Relaxed structures: P42/mnm Ti2N(210) on P312 SrGeTeO6(11-20)

3 cells of Ti2N(210) on 2 of SrGeTeO6(11-20), with [001] along [1-100]; the film is strained by −2.1% and −3.2% in the plane and +2.3% along its normal. The learned potential PET-MAD placed the film on the substrate, for up to three pairs of terminations. DFT then relaxed up to 6 Å on each side of the interface, with the rest of the substrate held and the rest of the film rigid, and the same atoms of each slab alone.

The interface (16 Ge, 36 N, 96 O, 16 Sr, 16 Te and 72 Ti atoms), relaxed in r2SCAN+rVV10:
252
Lattice="0 8.7767 0 -10.7947 0 0 0 0 48" pbc="T T F"
O -7.007 6.067 7.18
O -1.61 6.067 7.18
O -7.007 2.665 7.267
O -1.61 2.665 7.267
O -6.42 8.753 8.02
O -1.023 8.753 8.02
Sr -5.489 4.234 8.242
Sr -0.092 4.234 8.242
O -8.868 0.047 8.319
O -3.471 0.047 8.319
Ge -7.607 1.461 8.283
Ge -2.21 1.461 8.283
Te -7.65 7.31 8.33
Te -2.252 7.31 8.33
O -9.114 2.544 9.165
O -3.716 2.544 9.165
O -9.068 6.219 9.155
O -3.671 6.219 9.155
O -6.912 1.658 9.983
O -1.515 1.658 9.983
O -6.878 7.04 10.04
O -1.48 7.04 10.04
O -7.078 4.399 10.155
O -1.681 4.399 10.155
Sr -10.562 0.004 10.501
Sr -5.164 0.004 10.501
Te -8.148 2.912 10.794
Te -2.751 2.912 10.794
Ge -8.134 5.836 10.814
Ge -2.736 5.836 10.814
O -9.287 4.414 11.29
O -3.89 4.414 11.29
O -9.176 7.112 11.724
O -3.778 7.112 11.724
O -9.202 1.637 11.788
O -3.804 1.637 11.788
O -7.109 2.79 12.423
O -1.712 2.79 12.423
O -7.099 5.949 12.399
O -1.702 5.949 12.399
O -7.021 0.013 12.736
O -1.624 0.013 12.736
Ge -8.096 1.463 13.341
Ge -2.699 1.463 13.341
Sr -5.397 4.388 13.341
Sr 0 4.388 13.341
Te -8.096 7.314 13.341
Te -2.699 7.314 13.341
O -9.171 0.013 13.945
O -3.773 0.013 13.945
O -9.171 2.712 14.294
O -3.773 2.712 14.294
O -9.171 6.052 14.316
O -3.773 6.052 14.316
O -7.021 1.664 14.899
O -1.624 1.664 14.899
O -7.021 7.1 14.921
O -1.624 7.1 14.921
O -7.021 4.401 15.269
O -1.624 4.401 15.269
Sr -5.397 0 15.874
Sr 0 0 15.874
Te -8.096 2.926 15.874
Te -2.699 2.926 15.874
Ge -8.096 5.851 15.874
Ge -2.699 5.851 15.874
O -9.171 4.401 16.479
O -3.773 4.401 16.479
O -9.171 1.664 16.85
O -3.773 1.664 16.85
O -9.171 7.1 16.827
O -3.773 7.1 16.827
O -7.021 6.052 17.432
O -1.624 6.052 17.432
O -7.021 2.712 17.455
O -1.624 2.712 17.455
O -7.021 0.013 17.803
O -1.624 0.013 17.803
Ge -8.096 1.463 18.408
Ge -2.699 1.463 18.408
Sr -5.397 4.388 18.408
Sr 0 4.388 18.408
Te -8.096 7.314 18.408
Te -2.699 7.314 18.408
O -9.171 0.013 19.013
O -3.773 0.013 19.013
O -9.171 2.712 19.361
O -3.773 2.712 19.361
O -9.171 6.052 19.383
O -3.773 6.052 19.383
O -7.021 1.664 19.966
O -1.624 1.664 19.966
O -7.021 7.1 19.988
O -1.624 7.1 19.988
O -7.021 4.401 20.337
O -1.624 4.401 20.337
Sr -5.397 0 20.942
Sr 0 0 20.942
Te -8.096 2.926 20.942
Te -2.699 2.926 20.942
Ge -8.096 5.851 20.942
Ge -2.699 5.851 20.942
O -9.171 4.401 21.546
O -3.773 4.401 21.546
O -9.145 1.616 21.882
O -3.765 1.682 21.947
O -9.111 7.147 21.855
O -3.617 7.211 21.973
O -6.967 6.081 22.473
O -7.107 2.788 22.612
O -1.675 2.773 22.557
O -1.657 5.839 22.551
O -6.896 0.057 22.974
O -1.015 8.49 23.001
Te -8.038 7.366 23.421
Sr -5.379 4.469 23.493
Te -2.375 7.35 23.47
Ge -8.269 1.626 23.582
Sr -10.786 4.276 23.623
Ge -2.929 1.977 23.728
O -9.094 8.769 24.103
O -3.156 0.191 24.201
O -9.122 6.047 24.38
O -9.472 2.53 24.477
O -4.383 2.55 24.472
O -3.761 6.458 24.661
O -1.721 2.439 25.013
O -7.094 1.659 25.108
O -1.401 6.916 25.121
O -7.012 7.14 25.087
Sr -5.303 0.14 25.173
Sr -0.248 0.552 25.344
O -7.007 4.507 25.472
Ge -8.121 5.931 25.931
Ge -2.8 6.521 26.264
Te -7.42 2.917 26.495
Te -2.658 2.811 27.079
O -4.36 5.973 27.221
O -2.763 7.997 27.356
O -1.75 5.758 27.509
O -5.414 0.091 27.651
O -10.541 1.444 27.678
O -10.45 4.393 27.664
O -10.516 7.475 27.654
Ti -9.407 5.92 28.376
Ti -9.456 2.97 28.481
Ti -9.504 0.036 28.615
Ti -4.323 4.553 28.599
Ti -4.279 7.424 28.609
Ti -4.363 1.457 28.658
N -8.076 4.449 28.831
Ti -1.16 4.499 28.835
Ti -1.312 7.324 28.752
N -8.05 7.392 28.838
N -8.078 1.484 28.858
Ti -1.151 1.536 28.958
Ti -6.715 0.061 29.104
Ti -6.751 3.002 29.287
Ti -6.787 5.895 29.289
N -4.814 2.995 29.906
N -4.821 5.947 29.935
N -4.791 0.071 30.06
Ti -2.907 3.01 30.685
Ti -2.894 0.061 30.765
Ti -2.923 5.932 30.778
Ti -8.51 1.53 30.896
Ti -8.529 4.458 30.876
Ti -8.498 7.374 30.896
N -1.537 1.534 31.024
N -1.54 4.468 30.988
N -1.53 7.379 30.986
Ti -0.159 0.053 31.222
Ti -0.18 5.928 31.219
Ti -5.335 1.553 31.29
Ti -0.181 3.011 31.261
Ti -5.31 4.456 31.279
Ti -5.345 7.374 31.292
N -9.077 0.066 32.182
N -9.093 2.996 32.172
N -9.096 5.917 32.166
Ti -7.163 0.071 32.985
Ti -7.16 2.995 32.967
Ti -7.161 5.921 32.967
Ti -2.001 1.537 33.074
Ti -1.995 4.459 33.077
Ti -1.989 7.386 33.086
N -5.794 1.534 33.315
N -5.794 4.461 33.305
N -5.795 7.385 33.318
Ti -9.609 1.533 33.484
Ti -9.613 4.461 33.482
Ti -9.614 7.38 33.48
Ti -4.416 0.074 33.703
Ti -4.416 2.999 33.703
Ti -4.416 5.925 33.703
N -2.512 0.072 34.427
N -2.512 2.998 34.427
N -2.512 5.923 34.427
Ti -0.608 0.067 35.151
Ti -0.608 2.993 35.151
Ti -0.608 5.918 35.151
Ti -6.339 1.534 35.314
Ti -6.339 4.459 35.314
Ti -6.339 7.385 35.314
N -10.068 1.533 35.556
N -10.068 4.459 35.556
N -10.068 7.385 35.556
Ti -8.691 0.07 35.84
Ti -3.059 1.533 35.764
Ti -8.691 2.995 35.84
Ti -3.059 4.459 35.764
Ti -8.691 5.921 35.84
Ti -3.059 7.384 35.764
N -6.799 0.071 36.651
N -6.799 2.996 36.651
N -6.799 5.922 36.651
Ti -4.895 0.072 37.494
Ti -4.895 2.997 37.494
Ti -4.895 5.923 37.494
Ti -10.45 1.531 37.603
Ti -10.45 4.457 37.603
Ti -10.45 7.382 37.603
N -3.507 1.534 37.833
N -3.507 4.459 37.833
N -3.507 7.385 37.833
Ti -2.086 0.068 38.031
Ti -7.371 1.532 37.967
Ti -2.086 2.993 38.031
Ti -7.371 4.457 37.967
Ti -2.086 5.919 38.031
Ti -7.371 7.383 37.967
N -0.201 0.069 38.951
N -0.201 2.994 38.951
N -0.201 5.92 38.951
Ti -9.06 0.067 39.735
Ti -9.06 2.992 39.735
Ti -9.06 5.918 39.735
Ti -3.685 1.529 39.99
Ti -3.685 4.454 39.99
Ti -3.685 7.38 39.99
N -7.668 1.529 40.127
N -7.668 4.455 40.127
N -7.668 7.38 40.127
Ti -6.321 0.066 40.192
Ti -0.777 1.53 40.173
Ti -6.321 2.992 40.192
Ti -0.777 4.456 40.173
Ti -6.321 5.917 40.192
Ti -0.777 7.382 40.173
N -4.535 0.065 40.826
N -4.535 2.99 40.826
N -4.535 5.916 40.826

The strained slab of P42/mnm Ti2N(210) alone (36 N and 72 Ti atoms), relaxed in r2SCAN+rVV10:
108
Lattice="0 8.7767 0 -10.7947 0 0 0 0 25.6" pbc="T T F"
Ti -9.469 0.081 6.7
N -8.107 1.544 6.742
Ti -4.168 1.544 6.742
Ti -9.469 3.006 6.7
N -8.107 4.469 6.742
Ti -4.168 4.47 6.742
Ti -9.469 5.932 6.7
N -8.107 7.395 6.742
Ti -4.168 7.396 6.742
Ti -6.709 0.081 7.137
Ti -1.185 1.544 7.062
Ti -6.709 3.007 7.137
Ti -1.185 4.469 7.062
Ti -6.709 5.932 7.137
Ti -1.185 7.395 7.062
N -4.761 0.082 7.959
N -4.761 3.007 7.959
N -4.761 5.933 7.959
Ti -2.846 0.081 8.82
Ti -2.846 3.007 8.82
Ti -2.846 5.932 8.82
Ti -8.392 1.544 8.902
Ti -8.392 4.469 8.902
Ti -8.392 7.395 8.902
N -1.451 1.544 9.103
N -1.451 4.469 9.103
N -1.451 7.395 9.103
Ti -0.068 0.081 9.341
Ti -5.279 1.545 9.301
Ti -0.068 3.006 9.341
Ti -5.279 4.47 9.301
Ti -0.068 5.932 9.341
Ti -5.279 7.396 9.301
N -8.971 0.08 10.224
N -8.971 3.006 10.224
N -8.971 5.931 10.224
Ti -7.073 0.081 11.032
Ti -7.073 3.007 11.032
Ti -7.073 5.932 11.032
Ti -1.899 1.544 11.136
Ti -1.899 4.47 11.136
Ti -1.899 7.395 11.136
N -5.697 1.545 11.354
N -5.697 4.47 11.354
N -5.697 7.396 11.354
Ti -9.512 1.543 11.534
Ti -9.512 4.468 11.534
Ti -9.512 7.394 11.534
Ti -4.327 0.083 11.751
Ti -4.327 3.009 11.751
Ti -4.327 5.935 11.751
N -2.424 0.082 12.475
N -2.424 3.007 12.475
N -2.424 5.933 12.475
Ti -0.519 0.077 13.198
Ti -0.519 3.002 13.198
Ti -0.519 5.928 13.198
Ti -6.25 1.543 13.362
Ti -6.25 4.469 13.362
Ti -6.25 7.394 13.362
N -9.979 1.543 13.603
N -9.979 4.468 13.603
N -9.979 7.394 13.603
Ti -2.971 1.542 13.812
Ti -2.971 4.468 13.812
Ti -2.971 7.394 13.812
Ti -8.603 0.079 13.887
Ti -8.603 3.005 13.887
Ti -8.603 5.93 13.887
N -6.71 0.08 14.699
N -6.71 3.006 14.699
N -6.71 5.931 14.699
Ti -4.807 0.081 15.542
Ti -4.807 3.007 15.542
Ti -4.807 5.932 15.542
Ti -10.362 1.541 15.651
Ti -10.362 4.466 15.651
Ti -10.362 7.392 15.651
N -3.419 1.543 15.881
N -3.419 4.469 15.881
N -3.419 7.394 15.881
Ti -7.282 1.541 16.014
Ti -7.282 4.467 16.014
Ti -7.282 7.392 16.014
Ti -1.997 0.077 16.079
Ti -1.997 3.003 16.079
Ti -1.997 5.928 16.079
N -0.112 0.078 16.998
N -0.112 3.004 16.998
N -0.112 5.929 16.998
Ti -8.972 0.076 17.783
Ti -8.972 3.002 17.783
Ti -8.972 5.927 17.783
Ti -3.597 1.538 18.038
Ti -3.597 4.464 18.038
Ti -3.597 7.389 18.038
Ti -6.232 0.076 18.24
N -7.579 1.539 18.174
Ti -0.689 1.54 18.22
Ti -6.232 3.001 18.24
N -7.579 4.464 18.174
Ti -0.689 4.465 18.22
Ti -6.232 5.927 18.24
N -7.579 7.39 18.174
Ti -0.689 7.391 18.22
N -4.446 0.074 18.874
N -4.446 3 18.874
N -4.446 5.925 18.874
